Relaxed surfaces of SrLaMgRuO6 (Pc)

Miller indices refer to the conventional cell with roughly a = 5.6 Å, b = 5.7 Å, c = 9.7 Å, beta = 125.2°. A slab's termination, or an adsorbate's site, needn't be the most stable one. Unless it was free, the lattice is the bulk crystal's, which may come from another functional.

A (001) slab (8 La, 8 Mg, 48 O, 8 Ru and 8 Sr atoms), relaxed in r2SCAN with the first 30 atoms held:
80
Lattice="7.8903 0 0 -0.0034 7.8903 0 0 0 29.755" pbc="T T F"
O 4.601 2.698 11.862
O 0.654 6.643 11.862
O 1.241 0.927 13.487
O 6.846 2.757 13.51
O 5.184 4.872 13.487
O 2.9 6.702 13.51
Mg 0.991 2.942 13.78
Ru 4.924 2.958 13.779
Ru 0.977 6.903 13.779
Mg 4.934 6.887 13.78
O 4.735 1.036 14.028
O 0.788 4.981 14.028
O 3.009 3.23 14.066
O 6.953 7.175 14.066
Sr 2.877 1.095 15.746
O 5.214 3.131 15.689
Sr 6.82 5.041 15.746
O 1.267 7.076 15.689
La 6.756 1.079 15.751
O 0.729 2.635 15.796
La 2.809 5.024 15.751
O 4.673 6.58 15.796
O 4.734 0.935 17.445
O 2.903 3.218 17.422
O 0.787 4.88 17.445
O 6.847 7.163 17.422
Ru 0.989 2.957 17.713
Mg 4.918 2.969 17.715
Mg 0.971 6.915 17.715
Ru 4.932 6.903 17.713
O 5.286 2.916 7.727
O 1.338 6.861 7.727
O 0.769 2.735 7.858
O 4.713 6.681 7.858
Sr 2.809 1.018 8.043
Sr 6.752 4.964 8.043
La 6.74 1.264 8.095
La 2.793 5.209 8.095
O 2.904 3.28 9.545
O 6.847 7.225 9.545
O 4.658 0.941 9.64
O 0.711 4.886 9.64
Ru 0.997 2.966 9.833
Mg 4.876 2.972 9.832
Mg 0.929 6.917 9.832
Ru 4.941 6.911 9.833
O 1.301 1.025 10.041
O 6.934 2.697 10.048
O 5.245 4.97 10.041
O 2.987 6.642 10.048
O 1.154 3.186 11.747
O 5.097 7.131 11.747
La 3.052 0.835 11.865
Sr 7.004 0.892 11.863
Sr 3.057 4.837 11.863
La 6.996 4.78 11.865
O 6.961 2.73 17.918
O 3.014 6.676 17.918
O 1.277 1.039 17.996
O 5.221 4.984 17.996
O 1.146 3.214 19.611
O 5.09 7.16 19.611
O 4.722 2.655 19.677
O 0.775 6.601 19.677
La 2.977 0.875 19.813
Sr 6.956 0.943 19.769
La 6.92 4.82 19.813
Sr 3.009 4.888 19.77
O 1.055 0.866 21.349
O 4.998 4.811 21.349
O 6.859 2.947 21.383
O 2.912 6.892 21.383
Ru 4.915 2.864 21.517
Ru 0.968 6.809 21.517
Mg 1.017 2.911 21.615
Mg 4.961 6.856 21.615
O 3.055 2.899 21.701
O 6.998 6.844 21.701
O 4.962 1.023 21.777
O 1.015 4.969 21.777

A (010) slab (8 La, 8 Mg, 48 O, 8 Ru and 8 Sr atoms), relaxed in r2SCAN:
80
Lattice="9.6381 0 0 -3.197 9.1089 0 0 0 27.0068" pbc="T T F"
O 8.668 2.448 8.056
O 2.25 7.002 8.056
O 7.412 0.028 8.185
O 0.994 4.583 8.185
Ru 0.031 3.42 9.234
Ru 3.252 7.975 9.234
O 4.983 0.327 9.386
La 6.721 2.04 9.399
O 1.486 2.091 9.386
O -1.435 4.881 9.386
La 0.304 6.595 9.399
O 4.706 6.645 9.386
Sr 9.537 0.123 9.485
Sr 3.119 4.677 9.485
Mg 3.171 1.094 9.579
Mg 6.392 5.649 9.579
O 5.569 4.056 10.301
O -0.848 8.611 10.301
O 8.68 2.356 10.681
O 2.262 6.91 10.681
O 0.919 4.403 10.874
O 4.139 8.957 10.874
O 3.66 2.323 10.981
O 6.881 6.877 10.981
Sr 4.896 0.011 12.005
Sr -1.522 4.566 12.005
O 0.278 0.308 12.067
O 6.245 2.126 12.141
Ru 4.83 3.446 12.052
O 3.499 4.863 12.067
O -0.173 6.68 12.141
Ru -1.587 8.001 12.052
Mg 8.067 1.19 12.216
La 1.516 2.429 12.18
Mg 1.649 5.744 12.216
La 4.737 6.983 12.18
O 2.691 0.033 13.204
O 5.912 4.588 13.204
O -0.815 2.636 13.423
O 2.405 7.191 13.423
O 4.004 2.636 13.583
O -2.414 7.191 13.583
O 7.51 0.033 13.802
O 1.092 4.588 13.802
Mg 3.248 1.19 14.791
La 6.335 2.429 14.827
Mg 6.468 5.744 14.791
La -0.082 6.983 14.827
O 5.097 0.308 14.94
O 1.426 2.126 14.866
O -1.32 4.863 14.94
O 4.646 6.68 14.866
Sr 0.077 0.011 15.002
Ru 0.011 3.446 14.955
Sr 3.297 4.566 15.002
Ru 3.232 8.001 14.955
O 8.479 2.323 16.026
O 2.061 6.877 16.026
O 5.738 4.403 16.133
O -0.68 8.957 16.133
O 3.861 2.356 16.326
O 7.081 6.91 16.326
O 0.75 4.056 16.705
O 3.971 8.61 16.705
Mg 7.99 1.094 17.427
Mg 1.573 5.649 17.427
Sr 4.718 0.123 17.522
Sr 7.938 4.677 17.522
O 0.164 0.327 17.621
La 1.902 2.04 17.608
O 6.305 2.091 17.621
O 3.384 4.881 17.621
O -0.113 6.645 17.621
La 5.123 6.595 17.607
Ru 4.85 3.42 17.773
Ru -1.567 7.975 17.773
O 2.593 0.028 18.821
O 5.813 4.583 18.821
O 3.849 2.448 18.951
O 7.069 7.002 18.951

A (001) slab (8 La, 8 Mg, 48 O, 8 Ru and 8 Sr atoms), relaxed in r2SCAN with the first 30 atoms held:
80
Lattice="7.8903 0 0 -0.0034 7.8903 0 0 0 29.7532" pbc="T T F"
Ru 0.979 2.948 12.046
Mg 4.909 2.96 12.047
Mg 0.962 6.905 12.047
Ru 4.922 6.893 12.046
O 1.252 1.033 12.333
O 6.948 2.758 12.296
O 5.196 4.978 12.333
O 3.001 6.703 12.296
La 3.046 0.834 14.018
Sr 7.008 0.9 14.013
O 1.152 3.238 13.957
Sr 3.061 4.845 14.013
La 6.99 4.779 14.018
O 5.096 7.183 13.957
O 4.601 2.698 14.064
O 0.654 6.643 14.064
O 1.241 0.927 15.689
O 6.846 2.757 15.713
O 5.184 4.872 15.689
O 2.9 6.702 15.713
Mg 0.991 2.942 15.982
Ru 4.924 2.958 15.981
Ru 0.977 6.903 15.981
Mg 4.934 6.887 15.982
O 4.735 1.036 16.231
O 0.788 4.981 16.231
O 3.009 3.23 16.268
O 6.953 7.175 16.268
O 5.214 3.131 17.892
O 1.267 7.076 17.892
O 0.902 0.926 8.023
O 6.773 2.948 7.993
O 4.846 4.871 8.023
O 2.826 6.893 7.993
Mg 0.934 2.978 8.144
Mg 4.877 6.923 8.144
Ru 4.928 3.025 8.237
Ru 0.981 6.97 8.237
O 4.909 1.074 8.39
O 2.987 3.019 8.396
O 0.962 5.019 8.39
O 6.93 6.964 8.396
La 6.812 1.013 9.952
Sr 2.919 1.058 10.004
La 2.865 4.958 9.952
Sr 6.862 5.003 10.004
O 0.718 2.679 10.143
O 5.146 3.15 10.075
O 4.661 6.624 10.143
O 1.199 7.095 10.075
O 4.695 0.927 11.822
O 2.89 3.216 11.76
O 0.748 4.872 11.823
O 6.833 7.161 11.76
Sr 2.868 1.104 17.89
La 6.757 1.087 17.903
La 2.81 5.032 17.903
Sr 6.812 5.049 17.89
O 0.751 2.646 18.003
O 4.694 6.591 18.003
O 4.677 0.941 19.694
O 2.914 3.237 19.71
O 0.73 4.886 19.694
O 6.857 7.182 19.71
Ru 0.977 2.929 19.928
Mg 4.961 2.981 19.925
Mg 1.014 6.926 19.925
Ru 4.921 6.874 19.928
O 6.949 2.666 20.117
O 3.002 6.611 20.117
O 1.301 1.019 20.213
O 5.245 4.964 20.213
La 3.231 1 21.635
La 7.175 4.944 21.635
Sr 7.018 0.828 21.723
Sr 3.071 4.773 21.723
O 1.092 3.193 21.906
O 5.035 7.139 21.906
O 4.592 2.69 22.007
O 0.645 6.635 22.007

A (111) slab (16 La, 16 Mg, 96 O, 16 Ru and 16 Sr atoms), relaxed in r2SCAN with the first 64 atoms held:
160
Lattice="7.8903 0 0 0.0259 22.2741 0 0 0 26.5639" pbc="T T F"
O 0.923 0.634 11.589
O 0.936 11.771 11.589
La 1.079 9.143 11.819
La 1.092 20.28 11.819
Mg 2.958 0.693 11.911
Ru 6.891 0.681 11.921
O 0.927 5.863 11.895
Mg 2.942 6.246 11.927
Ru 6.902 6.254 11.917
Sr 5.041 9.093 11.862
Mg 2.971 11.83 11.911
Ru 6.904 11.819 11.921
O 0.94 17 11.895
Mg 2.955 17.383 11.927
Ru 6.915 17.391 11.917
Sr 5.054 20.23 11.862
La 0.832 3.405 11.989
Sr 4.844 3.389 11.997
O 4.981 6.564 11.96
La 0.845 14.542 11.989
Sr 4.857 14.526 11.997
O 4.994 17.701 11.96
O 4.976 0.691 12.316
O 4.989 11.828 12.316
O 2.696 2.336 13.12
O 6.701 4.704 13.086
O 7.164 10.258 13.068
O 2.709 13.473 13.12
O 6.714 15.841 13.086
O 7.177 21.395 13.068
O 2.634 7.856 13.169
O 2.647 18.993 13.169
O 7.181 1.909 13.395
O 7.194 13.046 13.395
O 7.075 7.399 13.474
O 2.768 10.563 13.527
O 7.088 18.536 13.474
O 2.781 21.7 13.527
O 3.229 5.019 13.555
O 3.242 16.156 13.555
O 4.88 8.979 14.377
O 4.892 20.116 14.377
Sr 1.094 6.301 14.65
La 5.023 6.351 14.607
Sr 1.107 17.438 14.65
La 5.036 17.488 14.607
O 4.87 3.071 14.683
Ru 2.955 3.462 14.705
Mg 6.885 3.454 14.714
O 1.034 3.772 14.748
Ru 2.957 9.027 14.708
Mg 6.914 9.039 14.698
O 4.883 14.208 14.683
Ru 2.968 14.599 14.705
Mg 6.898 14.591 14.714
O 1.047 14.91 14.748
Ru 2.97 20.164 14.708
Mg 6.927 20.176 14.698
Sr 0.897 0.598 14.785
La 4.776 0.613 14.776
Sr 0.91 11.735 14.785
La 4.789 11.75 14.776
O 1.042 9.037 15.104
O 1.055 20.174 15.104
O 6.785 1.609 8.107
O 3.048 10.74 8.072
O 6.798 12.746 8.107
O 3.061 21.877 8.072
O 2.895 5.186 8.16
O 6.729 7.111 8.174
O 2.907 16.323 8.16
O 6.742 18.248 8.174
O 4.844 3.546 8.931
O 4.857 14.683 8.931
Sr 0.949 0.765 9.049
La 5.03 0.795 9.025
Sr 0.962 11.902 9.049
La 5.043 11.932 9.025
Mg 6.863 3.313 9.146
La 4.956 6.316 9.115
Mg 6.906 8.846 9.126
O 4.853 8.964 9.054
Mg 6.876 14.45 9.146
La 4.969 17.453 9.115
Mg 6.919 19.983 9.126
O 4.866 20.101 9.054
Ru 2.96 3.672 9.229
Sr 0.853 6.231 9.18
O 1.014 9.281 9.18
Ru 2.964 9.254 9.174
Ru 2.973 14.809 9.229
Sr 0.866 17.368 9.18
O 1.027 20.418 9.18
Ru 2.977 20.391 9.174
O 1.005 3.502 9.325
O 1.018 14.639 9.325
O 3.111 1.893 10.151
O 2.836 7.512 10.172
O 3.124 13.03 10.151
O 2.849 18.649 10.172
O 6.699 5.083 10.337
O 6.712 16.22 10.337
O 6.646 10.632 10.355
O 6.659 21.769 10.355
O 6.728 2.245 10.819
O 3.024 4.544 10.849
O 7.144 7.836 10.837
O 3.091 10.166 10.785
O 6.741 13.382 10.819
O 3.037 15.681 10.849
O 7.157 18.973 10.837
O 3.104 21.303 10.785
O 2.796 1.862 15.781
O 6.694 5.128 15.809
O 3.19 7.434 15.77
O 6.688 10.699 15.821
O 2.809 12.999 15.781
O 6.707 16.265 15.809
O 3.203 18.571 15.77
O 6.701 21.836 15.821
O 3.23 10.237 16.234
O 3.243 21.374 16.234
O 3.13 4.62 16.287
O 3.143 15.757 16.287
O 7.069 2.204 16.478
O 6.786 7.781 16.456
O 7.082 13.341 16.478
O 6.799 18.918 16.456
O 0.936 6.136 17.342
O 0.949 17.273 17.342
Ru 6.883 0.454 17.441
La 1.115 3.48 17.425
Ru 6.861 6.025 17.424
Ru 6.896 11.591 17.441
La 1.128 14.617 17.425
Ru 6.874 17.162 17.424
O 0.939 0.358 17.468
Mg 2.925 0.858 17.507
Mg 2.981 6.4 17.46
La 1.002 8.937 17.544
O 0.952 11.495 17.468
Mg 2.938 11.995 17.507
Mg 2.994 17.537 17.46
La 1.015 20.074 17.544
O 4.991 0.783 17.556
Sr 4.91 3.395 17.574
Sr 4.849 8.913 17.631
O 5.004 11.92 17.556
Sr 4.923 14.532 17.574
Sr 4.862 20.05 17.631
O 4.995 6.201 17.735
O 5.008 17.338 17.735
O 2.764 2.577 18.463
O 7.005 4.52 18.497
O 2.744 8.103 18.468
O 6.858 10.097 18.537
O 2.777 13.714 18.463
O 7.018 15.658 18.497
O 2.757 19.24 18.468
O 6.871 21.234 18.537

A (11-3) slab (16 La, 16 Mg, 96 O, 16 Ru and 16 Sr atoms), relaxed in r2SCAN with the first 64 atoms held:
160
Lattice="7.8903 0 0 0.0122 22.3012 0 0 0 26.4848" pbc="T T F"
O 4.971 2.114 11.531
O 4.977 13.265 11.531
La 5.013 4.762 11.737
La 5.019 15.912 11.737
Mg 2.932 2.082 11.849
Ru 6.893 2.072 11.842
Sr 1.085 4.805 11.787
Mg 2.958 7.641 11.833
Ru 6.891 7.651 11.845
O 4.976 8.047 11.834
Mg 2.938 13.232 11.849
Ru 6.899 13.223 11.842
Sr 1.091 15.955 11.787
Mg 2.964 18.792 11.833
Ru 6.897 18.802 11.845
O 4.982 19.197 11.834
O 0.923 7.32 11.894
Sr 0.897 10.515 11.922
La 4.776 10.507 11.906
O 0.929 18.47 11.894
Sr 0.903 21.666 11.922
La 4.782 21.658 11.906
O 0.917 2.052 12.232
O 0.923 13.202 12.232
O 6.634 0.491 12.972
O 6.568 6.115 13.02
O 6.64 11.641 12.972
O 6.574 17.265 13.02
O 3.219 3.713 13.071
O 2.755 9.261 13.096
O 3.226 14.864 13.071
O 2.761 20.412 13.096
O 3.228 0.767 13.398
O 6.691 3.245 13.389
O 7.151 8.802 13.403
O 3.234 11.918 13.398
O 6.698 14.396 13.389
O 7.157 19.953 13.403
O 3.119 6.421 13.477
O 3.125 17.572 13.477
O 1.024 4.909 14.315
O 1.03 16.06 14.315
La 1.066 7.557 14.521
La 1.072 18.707 14.521
Ru 2.946 4.867 14.626
Mg 6.876 4.877 14.633
Sr 5.028 7.6 14.571
Ru 2.944 10.446 14.629
Mg 6.901 10.436 14.618
O 1.029 10.842 14.619
Ru 2.952 16.018 14.626
Mg 6.882 16.027 14.633
Sr 5.034 18.75 14.571
Ru 2.95 21.597 14.629
Mg 6.907 21.587 14.618
O 1.035 21.992 14.619
La 0.823 2.151 14.69
Sr 4.834 2.16 14.706
O 4.867 10.115 14.678
La 0.829 13.302 14.69
Sr 4.84 13.31 14.706
O 4.873 21.265 14.678
O 4.861 4.847 15.017
O 4.867 15.997 15.017
O 2.99 1.003 8.03
O 7.078 2.992 8.024
O 2.99 6.589 8.047
O 2.996 12.154 8.03
O 7.084 14.143 8.024
O 2.996 17.74 8.047
O 6.986 8.561 8.088
O 6.992 19.712 8.088
O 1.028 10.564 8.829
O 1.034 21.714 8.829
La 0.895 2.113 8.956
Sr 5.002 2.113 8.987
Mg 6.902 4.695 9.034
O 1.006 5.133 9.019
La 0.901 13.264 8.956
Sr 5.008 13.263 8.987
Mg 6.908 15.846 9.034
O 1.012 16.284 9.019
O 4.844 4.732 9.069
Ru 2.94 5.092 9.112
La 0.812 7.721 9.066
Sr 4.932 7.784 9.092
Mg 6.9 10.279 9.1
Ru 2.903 10.656 9.121
O 4.85 15.883 9.069
Ru 2.946 16.242 9.112
La 0.818 18.872 9.066
Sr 4.938 18.934 9.092
Mg 6.906 21.429 9.1
Ru 2.909 21.806 9.121
O 4.866 10.502 9.264
O 4.872 21.653 9.264
O 2.729 3.331 10.104
O 2.777 8.893 10.07
O 2.735 14.482 10.104
O 2.783 20.043 10.07
O 7.1 0.907 10.26
O 6.715 6.451 10.278
O 7.106 12.058 10.26
O 6.721 17.602 10.278
O 2.816 0.407 10.736
O 7.045 3.646 10.74
O 3.145 5.974 10.732
O 7.12 9.184 10.732
O 2.822 11.557 10.736
O 7.051 14.796 10.74
O 3.151 17.125 10.732
O 7.126 20.334 10.732
O 6.772 0.965 15.734
O 2.708 3.268 15.69
O 7.11 6.539 15.731
O 2.651 8.879 15.718
O 6.778 12.115 15.734
O 2.714 14.418 15.69
O 7.116 17.69 15.731
O 2.657 20.029 15.718
O 3.128 0.47 16.203
O 2.743 6.051 16.185
O 3.134 11.621 16.203
O 2.749 17.202 16.185
O 7.076 3.584 16.322
O 7.082 14.735 16.322
O 7.005 9.195 16.395
O 7.011 20.346 16.395
O 4.98 7.55 17.247
O 4.986 18.701 17.247
Ru 6.948 7.442 17.345
Ru 6.954 18.593 17.345
O 0.94 1.856 17.436
Ru 6.897 1.854 17.357
O 5 2.178 17.434
Mg 2.937 2.257 17.412
Mg 2.935 7.812 17.379
La 4.891 10.313 17.354
O 0.946 13.007 17.436
Ru 6.903 13.004 17.357
O 5.007 13.329 17.434
Mg 2.943 13.407 17.412
Mg 2.941 18.963 17.379
La 4.898 21.464 17.354
Sr 1.018 4.844 17.547
La 4.827 4.824 17.457
Sr 1.1 10.38 17.459
Sr 1.024 15.995 17.547
La 4.833 15.975 17.457
Sr 1.106 21.531 17.459
O 0.919 7.584 17.666
O 0.925 18.735 17.666
O 6.792 0.351 18.423
O 3.074 3.981 18.397
O 6.788 5.93 18.428
O 3.187 9.514 18.368
O 6.798 11.502 18.423
O 3.08 15.132 18.397
O 6.794 17.081 18.428
O 3.193 20.665 18.368

A (11-1) slab (12 La, 12 Mg, 72 O, 12 Ru and 12 Sr atoms), relaxed in r2SCAN with the first 40 atoms held:
120
Lattice="7.8903 0 0 0.0191 15.7389 0 0 0 25.9344" pbc="T T F"
La 1.066 3.943 11.765
Sr 5.028 3.938 11.831
La 1.076 11.812 11.765
Sr 5.038 11.807 11.831
O 2.745 1.702 11.859
O 7.151 5.614 11.857
O 2.754 9.572 11.859
O 7.161 13.483 11.857
Sr 0.887 0.003 12.022
La 4.766 0.008 12.005
O 7.163 2.258 11.967
O 2.755 6.155 11.965
Sr 0.897 7.873 12.022
La 4.776 7.878 12.005
O 7.172 10.127 11.967
O 2.765 14.025 11.965
O 6.63 0.056 13.561
O 2.621 3.99 13.63
O 6.64 7.925 13.561
O 2.631 11.86 13.63
O 4.968 2.222 13.692
O 4.867 5.639 13.686
O 4.977 10.092 13.692
O 4.876 13.509 13.686
Mg 2.929 1.974 13.894
Ru 6.889 1.973 13.882
Ru 2.944 5.908 13.887
Mg 6.901 5.909 13.871
Mg 2.938 9.844 13.894
Ru 6.899 9.842 13.882
Ru 2.954 13.777 13.887
Mg 6.911 13.778 13.871
O 0.914 1.682 14.143
O 3.234 7.819 14.058
O 0.923 9.551 14.143
O 3.243 15.688 14.058
O 7.063 3.884 14.169
O 1.029 6.195 14.159
O 7.072 11.754 14.169
O 1.039 14.064 14.159
O 6.982 1.593 7.818
O 3.207 5.599 7.812
O 6.992 9.462 7.818
O 3.217 13.468 7.812
O 3.1 2.198 7.949
O 6.798 6.107 7.949
O 3.11 10.068 7.949
O 6.808 13.976 7.949
Sr 0.96 3.904 8.056
Sr 0.97 11.773 8.056
La 0.652 0.052 8.221
La 4.7 4.038 8.183
La 0.662 7.921 8.221
Sr 4.877 7.864 8.185
La 4.71 11.908 8.183
Sr 4.886 15.734 8.185
O 2.662 0.033 9.621
O 2.672 7.902 9.621
O 6.609 3.955 9.65
O 0.938 5.625 9.743
O 6.619 11.824 9.65
O 0.948 13.494 9.743
O 1.001 2.194 9.775
O 1.01 10.063 9.775
Ru 2.92 1.927 9.926
Mg 6.859 1.976 9.946
Mg 2.913 5.934 9.917
Ru 6.893 5.878 9.939
Ru 2.93 9.797 9.926
Mg 6.869 9.845 9.946
Ru 6.903 13.747 9.939
Mg 2.923 13.804 9.917
O 4.861 1.682 10.089
O 3.148 3.885 10.118
O 4.95 6.129 10.096
O 7.122 7.82 10.125
O 4.87 9.552 10.089
O 3.157 11.754 10.118
O 4.959 13.999 10.096
O 7.131 15.689 10.125
O 6.686 1.735 15.782
O 3.171 5.623 15.782
O 6.706 6.142 15.848
O 6.696 9.604 15.782
O 3.181 13.492 15.782
O 6.715 14.012 15.848
O 3.183 2.28 15.86
Sr 1.045 3.968 15.906
La 5.047 3.967 15.894
O 3.192 10.149 15.86
Sr 1.055 11.838 15.906
La 5.056 11.836 15.894
Sr 4.87 0.017 16.029
Sr 4.88 7.886 16.029
La 0.91 0.031 16.066
La 0.919 7.901 16.066
O 2.873 0.096 17.531
O 6.847 4.005 17.51
O 2.882 7.966 17.531
O 6.857 11.875 17.51
O 1.054 1.994 17.576
O 0.913 5.908 17.577
O 1.063 9.864 17.576
O 0.923 13.778 17.577
Ru 2.984 2.051 17.7
Ru 6.868 5.945 17.685
Ru 2.994 9.92 17.7
Ru 6.878 13.815 17.685
Mg 6.893 1.995 17.797
Mg 2.954 5.904 17.793
Mg 6.902 9.864 17.797
Mg 2.964 13.774 17.793
O 4.839 1.963 17.892
O 4.994 5.896 17.862
O 6.975 7.818 17.896
O 4.849 9.833 17.892
O 5.003 13.766 17.862
O 6.984 15.687 17.896
O 2.95 3.865 18.003
O 2.959 11.735 18.003

A (10-1) slab (8 La, 8 Mg, 48 O, 8 Ru and 8 Sr atoms), relaxed in r2SCAN with the first 32 atoms held:
80
Lattice="9.6473 0 0 -3.1911 9.1042 0 0 0 26.5536" pbc="T T F"
O 0.823 1.067 11.451
O 4.051 5.619 11.451
La 5.54 0.994 11.822
La -0.879 5.546 11.822
Mg 8.845 2.26 11.857
Sr 2.503 3.522 11.881
Ru 5.641 4.547 11.859
Mg 2.426 6.812 11.857
Sr 5.731 8.074 11.881
Ru -0.778 9.099 11.859
O 7.248 3.508 12.184
O 0.829 8.06 12.184
O 3.065 1.373 13.077
O 6.293 5.925 13.077
O 0.319 3.407 13.155
O 3.547 7.959 13.155
O 4.729 3.76 13.398
O -1.69 8.312 13.398
O 8.372 1.095 13.487
O 1.953 5.647 13.487
O 5.707 1.143 14.24
O -0.713 5.696 14.24
La 0.917 1.268 14.611
Mg 4.044 2.283 14.646
Ru 0.826 4.55 14.649
La 4.145 5.821 14.611
Mg -2.376 6.835 14.646
Ru 4.054 9.102 14.649
Sr 7.174 3.299 14.67
Sr 0.755 7.851 14.67
O 2.337 3.377 14.973
O 5.565 7.929 14.973
O 8.303 1.296 8.083
O 4.997 4.01 8.118
O 1.883 5.848 8.083
O -1.423 8.562 8.118
O 5.658 1.085 8.757
O -0.761 5.637 8.757
Sr 7.167 3.413 8.938
Sr 0.747 7.965 8.939
La 0.896 1.173 9.041
La 4.123 5.725 9.041
Ru 7.266 0.15 9.128
Mg 4.162 2.474 9.072
Ru 0.847 4.702 9.128
Mg -2.257 7.026 9.072
O 2.277 3.336 9.166
O 5.505 7.888 9.166
O -0.261 3.443 10.203
O 2.967 7.995 10.203
O 3.314 0.886 10.343
O 6.542 5.438 10.343
O 7.708 1.017 10.715
O 1.288 5.57 10.714
O 4.961 3.097 10.778
O -1.459 7.649 10.778
O 3.233 0.793 15.808
O -0.276 3.455 15.777
O 6.46 5.345 15.808
O 2.952 8.007 15.777
O 7.793 1.109 16.185
O 1.374 5.661 16.185
O 4.848 3.188 16.335
O -1.571 7.74 16.335
O 0.866 1.11 17.21
O 4.094 5.662 17.21
Ru 2.534 0.063 17.363
Mg -0.674 2.455 17.437
Ru 5.762 4.614 17.362
Mg 2.554 7.007 17.437
La 5.689 1.027 17.544
Sr 2.425 3.456 17.469
La -0.731 5.58 17.544
Sr 5.653 8.008 17.469
O 7.081 3.287 17.767
O 0.663 7.84 17.768
O 3.369 1.334 18.441
O 0.269 3.91 18.438
O 6.597 5.886 18.44
O 3.497 8.462 18.438

A (11-2) slab (8 La, 8 Mg, 48 O, 8 Ru and 8 Sr atoms, net moment 1.7 μB), relaxed in r2SCAN with the first 34 atoms held:
80
Lattice="7.8903 0 0 3.953 8.8072 0 0 0 29.6789" pbc="T T F"
O 7.166 1.586 12.219
O 4.87 5.379 12.242
Ru 2.947 5.709 12.3
Mg 6.905 5.703 12.286
O 2.748 1.041 12.372
O 8.923 6.088 12.415
O 2.625 3.88 12.929
Sr 4.844 8.402 13.278
La 8.723 8.399 13.261
O 7.066 4.027 13.459
O 4.971 2.327 13.777
O 6.702 6.841 13.996
Mg 2.932 2.196 14.068
Ru 6.893 2.189 14.058
O 3.208 6.309 14.142
O 8.807 2.046 14.422
O 6.634 0.331 14.631
La 5.013 4.773 14.809
Sr 8.975 4.799 14.87
O 3.228 0.459 15.122
O 3.219 3.357 15.744
O 8.813 7.151 15.767
Ru 6.891 7.481 15.825
Mg 10.848 7.475 15.811
O 6.691 2.813 15.897
O 4.976 7.859 15.94
O 6.568 5.651 16.454
La 0.823 1.363 16.786
Sr 4.834 1.366 16.803
O 3.119 5.798 16.984
O 8.915 4.099 17.302
O 10.646 8.612 17.521
Ru 2.946 3.961 17.583
Mg 6.876 3.967 17.594
O 7.044 4.749 7.333
Sr 0.803 0.992 8.101
O 8.967 3.415 8.75
Ru 6.944 3.885 8.809
O 6.723 8.293 8.825
O 11.123 7.895 8.872
Mg 3.037 3.81 8.976
O 4.948 4.322 9.031
O 6.674 2.112 9.241
Sr 8.884 6.797 9.658
La 4.849 6.608 9.801
O 3.122 2.162 9.947
O 0.989 0.635 10.44
O 7.265 4.737 10.443
O 2.702 5.094 10.45
Ru 2.917 0.343 10.534
Mg 6.859 0.344 10.486
O 4.868 0.185 10.856
Sr 5.015 2.94 11.309
La 8.998 2.966 11.284
O 6.632 7.386 11.287
O 11.102 7.492 11.659
O 7.149 8.078 17.685
O 4.859 3.798 17.984
O 2.702 2.11 18.162
La 8.959 6.636 18.284
Sr 4.988 6.603 18.379
O 7.168 2.254 18.651
O 7.051 5.264 19.203
O 0.95 0.123 19.256
Mg 3.004 0.438 19.328
Ru 6.883 0.46 19.366
O 4.975 0.821 19.363
O 2.824 4.505 19.544
O 10.579 7.425 19.875
La 4.675 2.925 20.273
Sr 8.708 3.128 20.324
O 7.031 7.581 20.591
Mg 2.83 5.876 20.941
Ru 6.876 5.681 21.014
O 7.249 1.053 21.149
O 2.66 1.603 21.076
O 4.876 6.121 21.253
O 8.748 5.492 21.354
O 6.485 3.92 21.494
La 5.226 8.637 21.622
